Relaxed surfaces of KSrBiB2O6 (P21/m)

Miller indices refer to the conventional cell with roughly a = 9.3 Å, b = 5.4 Å, c = 6.8 Å, beta = 117.5°. A slab's termination, or an adsorbate's site, needn't be the most stable one. Unless it was free, the lattice is the bulk crystal's, which may come from another functional.

A (101) slab (12 B, 6 Bi, 6 K, 36 O and 6 Sr atoms), relaxed in r2SCAN+rVV10:
66
Lattice="5.3547 0 0 0 13.6061 0 0 0 27.2111" pbc="T T F"
O 2.795 11.283 8.217
O 5.237 11.283 8.217
B 4.016 10.666 8.264
Sr 1.339 9.161 8.386
O 4.016 9.278 8.378
Bi 1.339 12.965 8.591
O 4.016 2.395 8.735
K 1.339 2.838 8.951
B 4.016 1.242 9.392
O 0.174 7.087 9.386
O 2.504 7.087 9.386
B 1.339 6.4 9.684
O 2.83 0.579 9.81
O 5.202 0.579 9.81
K 4.016 4.714 9.914
O 1.339 5.136 10.172
Bi 4.016 8.308 10.469
O 1.339 12.1 10.563
B 1.339 10.726 10.903
O 0.143 10.094 11.046
O 2.534 10.094 11.046
Sr 4.016 12.241 11.116
Sr 1.339 0.827 11.955
O 2.807 3.012 12.079
O 5.225 3.012 12.079
B 4.016 2.39 12.246
O 4.016 1.029 12.538
Bi 1.339 4.644 12.641
O 4.016 7.643 12.816
K 1.339 8.286 13.185
O 0.158 12.445 13.242
O 2.52 12.445 13.242
B 4.016 6.501 13.561
B 1.339 11.842 13.65
O 2.835 5.898 13.969
O 5.197 5.898 13.969
K 4.016 10.057 14.026
O 1.339 10.699 14.395
Bi 4.016 0.092 14.57
O 1.339 3.708 14.673
B 1.339 2.346 14.965
O 0.13 1.724 15.132
O 2.547 1.724 15.132
Sr 4.016 3.909 15.256
Sr 1.339 6.102 16.095
O 2.821 8.248 16.165
O 5.211 8.248 16.165
B 4.016 7.616 16.308
O 4.016 6.242 16.648
Bi 1.339 10.034 16.742
O 4.016 13.206 17.039
K 1.339 0.022 17.297
O 0.153 4.158 17.401
O 2.525 4.158 17.401
B 4.016 11.943 17.527
B 1.339 3.494 17.819
O 2.851 11.255 17.825
O 5.181 11.255 17.825
K 4.016 1.899 18.26
O 1.339 2.341 18.476
Bi 4.016 5.378 18.62
O 1.339 9.065 18.834
Sr 4.016 9.182 18.825
B 1.339 7.676 18.947
O 0.118 7.059 18.994
O 2.56 7.059 18.994

A (11-2) slab (16 B, 8 Bi, 8 K, 48 O and 8 Sr atoms), relaxed in r2SCAN+rVV10 with the first 44 atoms held:
88
Lattice="10.2626 0 0 2.9003 10.2868 0 0 0 25.8843" pbc="T T F"
O 9.879 3.018 10.624
O 6.165 8.012 10.728
O 9.473 0.285 10.84
O 10.705 5.268 10.827
O 11.912 8.252 11.031
B 9.775 4.319 11.106
O 5.269 2.996 11.165
Sr 6.286 5.432 11.321
Bi 1.127 1.361 11.37
B 11.654 9.541 11.429
K 4.751 0.115 11.457
K 9.166 7.474 11.584
B 5.164 8.334 11.612
Sr 7.632 2.156 11.72
Bi 2.528 6.228 11.671
B 4.143 3.269 11.935
O 8.648 4.593 11.876
O 4.906 9.623 12.01
O 3.213 2.321 12.214
O 4.444 7.303 12.2
O 10.653 9.864 12.313
O 4.039 4.57 12.417
O 7.085 6.593 13.467
O 0.471 1.3 13.572
O 6.68 3.86 13.684
O 7.911 8.843 13.671
O 6.218 1.541 13.875
B 6.981 7.894 13.95
O 2.476 6.571 14.008
Bi 8.595 4.936 14.214
Sr 3.492 9.007 14.165
B 5.96 2.83 14.273
K 1.958 3.69 14.3
K 3.472 0.762 14.428
B 9.732 1.622 14.455
Bi 9.997 9.803 14.514
Sr 4.838 5.732 14.563
O 5.854 8.168 14.72
B 11.612 6.844 14.778
O 9.474 2.911 14.853
O 9.013 0.592 15.044
O 10.682 5.896 15.057
O 4.959 3.152 15.156
O 11.507 8.145 15.261
O 9.076 4.459 8.07
O 4.744 7.105 8.282
O 10.931 9.785 8.359
O 5.425 9.824 8.513
Sr 8.886 1.983 8.577
K 10.285 6.912 8.604
Bi 6.736 8.042 8.63
O 0.924 1.218 8.697
B 2.267 0.86 8.758
K 1.55 3.971 8.774
B 8.052 4.797 8.877
B 4.006 6.138 8.923
Sr 2.98 8.975 8.911
Bi 5.24 2.834 9.02
B 9.768 10.022 9.051
O 3.18 1.779 9.227
O 2.692 6.457 9.223
O 7.766 6.082 9.337
O 7.258 3.746 9.441
O 4.509 4.942 9.381
O 8.83 9.061 9.36
O 6.677 1.066 9.549
O 4.447 10.097 16.335
O 3.866 7.418 16.443
O 2.294 2.103 16.524
O 3.358 5.082 16.548
O 6.615 6.221 16.503
O 8.431 4.707 16.662
O 7.944 9.384 16.658
B 1.356 1.142 16.834
Bi 5.884 8.33 16.864
Sr 8.144 2.188 16.973
B 7.118 5.026 16.961
B 3.072 6.366 17.007
B 5.956 0.017 17.127
K 9.573 7.193 17.111
O 10.199 9.945 17.188
Bi 4.388 3.121 17.254
K 11.101 4.251 17.28
Sr 12.5 9.18 17.308
O 5.699 1.34 17.372
O 10.455 1.378 17.525
O 6.379 4.058 17.602
O 2.048 6.705 17.814

A (201) slab (16 B, 8 Bi, 8 K, 48 O and 8 Sr atoms), relaxed in r2SCAN+rVV10:
88
Lattice="5.3547 0 0 0 19.374 0 0 0 28.0519" pbc="T T F"
O 4.016 17.273 7.823
K 1.339 17.892 8.084
O 2.795 12.591 8.35
O 5.237 12.591 8.35
Bi 1.339 14.331 8.348
B 4.016 11.995 8.509
B 4.016 16.316 8.726
Sr 1.339 10.552 8.93
O 4.016 10.652 8.893
O 2.827 15.755 9.297
O 5.205 15.755 9.297
O 0.173 8.703 10.334
O 2.504 8.703 10.334
O 1.339 13.865 10.468
O 4.016 3.912 10.742
B 1.339 8.092 10.766
K 1.339 4.422 10.916
Sr 4.016 14.104 10.942
Bi 4.016 10.127 11.132
B 1.339 12.589 11.076
O 2.795 18.585 11.091
O 5.237 18.585 11.091
Bi 1.339 0.927 11.219
K 4.016 6.473 11.314
O 0.144 11.995 11.346
O 2.533 11.995 11.346
Sr 1.339 16.408 11.345
B 4.016 18.011 11.322
O 1.339 6.953 11.501
B 4.016 2.924 11.625
O 4.016 16.713 11.845
O 2.832 2.359 12.178
O 5.2 2.359 12.178
O 0.157 14.744 13.03
O 2.52 14.744 13.03
O 1.339 0.441 13.304
B 1.339 14.225 13.545
O 4.016 9.941 13.569
Sr 4.016 0.736 13.836
O 2.809 5.192 13.826
O 5.223 5.192 13.826
K 1.339 10.637 13.803
B 1.339 18.537 13.914
Bi 1.339 6.946 14.032
Bi 4.016 16.234 14.019
B 4.016 4.643 14.137
Sr 1.339 3.07 14.216
K 4.016 12.543 14.249
O 0.132 17.989 14.226
O 2.546 17.989 14.226
B 4.016 8.956 14.506
O 1.339 13.239 14.483
O 4.016 3.365 14.748
O 2.835 8.436 15.022
O 5.198 8.436 15.022
O 0.155 1.447 15.874
O 2.522 1.447 15.874
O 1.339 6.467 16.207
B 1.339 0.883 16.427
O 4.016 16.227 16.551
B 1.339 5.169 16.73
Sr 4.016 6.772 16.707
O 2.822 11.186 16.706
O 5.21 11.186 16.706
K 1.339 16.707 16.738
Bi 4.016 2.879 16.833
Bi 1.339 13.053 16.92
O 0.118 4.595 16.961
O 2.56 4.595 16.961
B 4.016 10.592 16.976
Sr 1.339 9.076 17.11
K 4.016 18.759 17.136
B 4.016 15.088 17.286
O 1.339 19.268 17.31
O 4.016 9.315 17.584
O 2.85 14.477 17.718
O 5.182 14.477 17.718
O 0.15 7.425 18.755
O 2.527 7.425 18.755
Sr 4.016 12.628 19.121
O 1.339 12.528 19.159
B 1.339 6.865 19.326
B 1.339 11.186 19.543
Bi 4.016 8.85 19.704
O 0.118 10.589 19.702
O 2.559 10.589 19.702
K 4.016 5.289 19.968
O 1.339 5.907 20.229

A (201) slab (16 B, 8 Bi, 8 K, 48 O and 8 Sr atoms), relaxed in r2SCAN+rVV10 with the first 40 atoms held:
88
Lattice="5.3547 0 0 0 19.374 0 0 0 26.3508" pbc="T T F"
O 1.339 13.624 11.027
B 1.339 8.151 11.211
O 4.016 3.815 11.27
O 2.809 18.518 11.369
O 5.223 18.518 11.369
K 1.339 4.567 11.535
Sr 4.016 14.029 11.606
Bi 1.339 0.873 11.727
Bi 4.016 10.149 11.73
B 1.339 12.421 11.72
B 4.016 17.975 11.737
K 4.016 6.455 11.922
Sr 1.339 16.367 11.851
O 0.132 11.878 12.088
O 2.545 11.878 12.088
B 4.016 2.871 12.246
O 1.339 7.207 12.187
O 4.016 16.772 12.43
O 2.837 2.365 12.784
O 5.195 2.365 12.784
O 0.159 14.737 13.567
O 2.518 14.737 13.567
O 1.339 0.329 13.921
B 1.339 14.23 14.105
O 4.016 9.894 14.163
O 2.809 5.223 14.263
O 5.223 5.223 14.263
K 1.339 10.646 14.429
Sr 4.016 0.734 14.5
B 4.016 4.68 14.631
Bi 1.339 6.952 14.62
Bi 4.016 16.228 14.624
B 1.339 18.501 14.614
Sr 1.339 3.073 14.745
K 4.016 12.534 14.815
O 0.132 17.957 14.982
O 2.545 17.957 14.982
B 4.016 8.95 15.139
O 1.339 13.287 15.081
O 4.016 3.478 15.324
K 1.339 17.451 8.142
O 4.016 16.836 8.231
O 1.339 0.572 8.296
O 1.339 7.606 8.315
Sr 4.016 7.682 8.805
K 4.016 0.074 8.886
O 4.016 10.235 8.882
B 4.016 11.632 8.888
O 2.792 12.252 8.944
O 5.24 12.252 8.944
Bi 1.339 14.02 8.942
B 1.339 1.711 8.974
B 1.339 6.383 8.994
Sr 1.339 10.103 8.95
Bi 4.016 3.794 9.146
B 4.016 15.986 9.239
O 0.13 5.814 9.383
O 2.548 5.814 9.383
O 0.159 2.28 9.496
O 2.519 2.28 9.496
O 2.829 15.488 9.86
O 5.203 15.488 9.86
O 0.151 8.689 10.746
O 2.526 8.689 10.746
O 2.828 8.412 15.604
O 5.204 8.412 15.604
O 0.152 1.613 16.49
O 2.525 1.613 16.49
O 2.836 14.821 16.855
O 5.196 14.821 16.855
O 2.807 11.287 16.968
O 5.225 11.287 16.968
B 1.339 1.115 17.112
Bi 1.339 13.308 17.205
Bi 4.016 3.081 17.408
O 0.114 4.849 17.407
O 2.563 4.849 17.407
Sr 4.016 6.998 17.401
B 4.016 10.718 17.356
B 4.016 15.39 17.376
B 1.339 5.469 17.462
O 1.339 6.866 17.469
Sr 1.339 9.42 17.545
K 1.339 17.028 17.464
O 4.016 9.496 18.036
O 1.339 0.265 18.12
O 4.016 16.53 18.055
K 4.016 19.025 18.209

A (11-2) slab (24 B, 12 Bi, 12 K, 72 O and 12 Sr atoms), relaxed in r2SCAN+rVV10 with the first 44 atoms held:
132
Lattice="10.2626 0 0 2.9003 10.2868 0 0 0 31.5714" pbc="T T F"
O 7.085 6.593 13.467
O 0.471 1.3 13.572
O 6.68 3.86 13.684
O 7.911 8.843 13.671
O 6.218 1.541 13.875
B 6.981 7.894 13.95
O 2.476 6.571 14.008
Bi 8.595 4.936 14.214
Sr 3.492 9.007 14.165
B 5.96 2.83 14.273
K 1.958 3.69 14.3
K 3.472 0.762 14.428
B 9.732 1.622 14.455
Bi 9.997 9.803 14.514
Sr 4.838 5.732 14.563
O 5.854 8.168 14.72
B 11.612 6.844 14.778
O 9.474 2.911 14.853
O 9.013 0.592 15.044
O 10.682 5.896 15.057
O 4.959 3.152 15.156
O 11.507 8.145 15.261
O 4.291 10.168 16.311
O 7.939 4.875 16.415
O 2.217 2.131 16.514
O 3.886 7.435 16.527
O 3.424 5.116 16.718
B 1.286 1.183 16.793
O 9.944 10.146 16.852
Sr 8.061 2.295 17.008
B 3.166 6.405 17.116
K 9.426 7.265 17.144
Bi 5.801 8.511 17.057
K 10.941 4.337 17.271
B 6.938 5.197 17.299
Bi 4.303 3.091 17.358
Sr 12.306 9.307 17.407
B 5.918 0.133 17.622
O 10.423 1.456 17.563
O 6.68 6.486 17.697
O 6.219 4.167 17.888
O 7.888 9.471 17.901
O 2.165 6.727 18
O 5.813 1.434 18.104
O 9.154 4.408 8.211
K 10.261 6.921 8.528
O 4.728 7.128 8.465
O 5.449 9.842 8.542
O 10.983 9.756 8.466
Bi 6.764 8.053 8.64
Sr 8.902 1.961 8.731
B 2.276 0.87 8.8
O 0.936 1.231 8.755
K 1.538 3.99 8.897
B 8.083 4.775 8.945
Bi 5.204 2.826 9.028
B 3.915 6.161 8.994
Sr 3.021 9.022 9.088
B 9.771 10.017 9.057
O 2.588 6.524 9.223
O 3.185 1.789 9.28
O 7.785 6.075 9.33
O 8.824 9.049 9.315
O 4.335 4.926 9.438
O 6.635 1.068 9.498
O 7.246 3.749 9.492
O 6.376 8.065 10.75
O 9.404 0.411 10.928
O 9.973 3.061 10.859
O 10.731 5.333 11.129
O 5.181 2.894 11.157
B 9.794 4.363 11.301
Sr 6.246 5.436 11.279
K 4.697 0.152 11.367
Bi 1.172 1.411 11.436
O 12.147 8.385 11.417
K 9.099 7.513 11.59
B 5.267 8.333 11.568
B 11.652 9.652 11.566
Bi 2.534 6.248 11.661
Sr 7.587 2.194 11.799
O 8.596 4.613 11.932
B 4.073 3.25 11.988
O 4.566 7.25 12.049
O 4.94 9.594 11.978
O 3.152 2.317 12.336
O 10.525 9.938 12.291
O 4.049 4.525 12.48
O 8.849 3.502 19.092
O 9.746 5.71 19.235
O 5.273 8.376 19.28
O 8.332 0.777 19.522
O 4.302 3.414 19.639
B 8.826 4.777 19.584
O 10.859 8.72 19.594
Sr 5.311 5.833 19.772
Bi 10.364 1.779 19.91
K 3.799 0.514 19.981
B 4.147 8.661 20.005
B 10.532 9.981 20.003
Bi 11.726 6.616 20.135
K 8.202 7.875 20.205
O 3.652 9.928 20.154
Sr 6.652 2.592 20.292
B 3.104 3.664 20.271
O 2.167 2.694 20.442
O 7.717 5.133 20.414
O 3.495 7.616 20.644
O 2.925 4.966 20.713
O 9.423 10.249 20.822
O 8.563 3.101 22.133
O 5.652 4.278 22.079
O 6.263 6.959 22.074
O 5.113 1.952 22.241
O 10.311 1.503 22.349
O 9.714 6.238 22.291
O 6.975 9.265 22.256
Bi 7.694 5.201 22.544
B 6.028 8.297 22.514
Sr 12.777 9.292 22.483
B 8.983 1.866 22.578
B 4.816 3.252 22.627
K 11.361 4.037 22.674
Sr 3.997 6.066 22.84
O 11.962 6.796 22.817
B 10.623 7.157 22.772
Bi 9.034 10.261 22.932
K 2.637 1.106 23.043
O 10.35 8.472 23.03
O 8.171 0.899 23.107
O 4.816 8.557 23.106
O 3.744 3.619 23.361
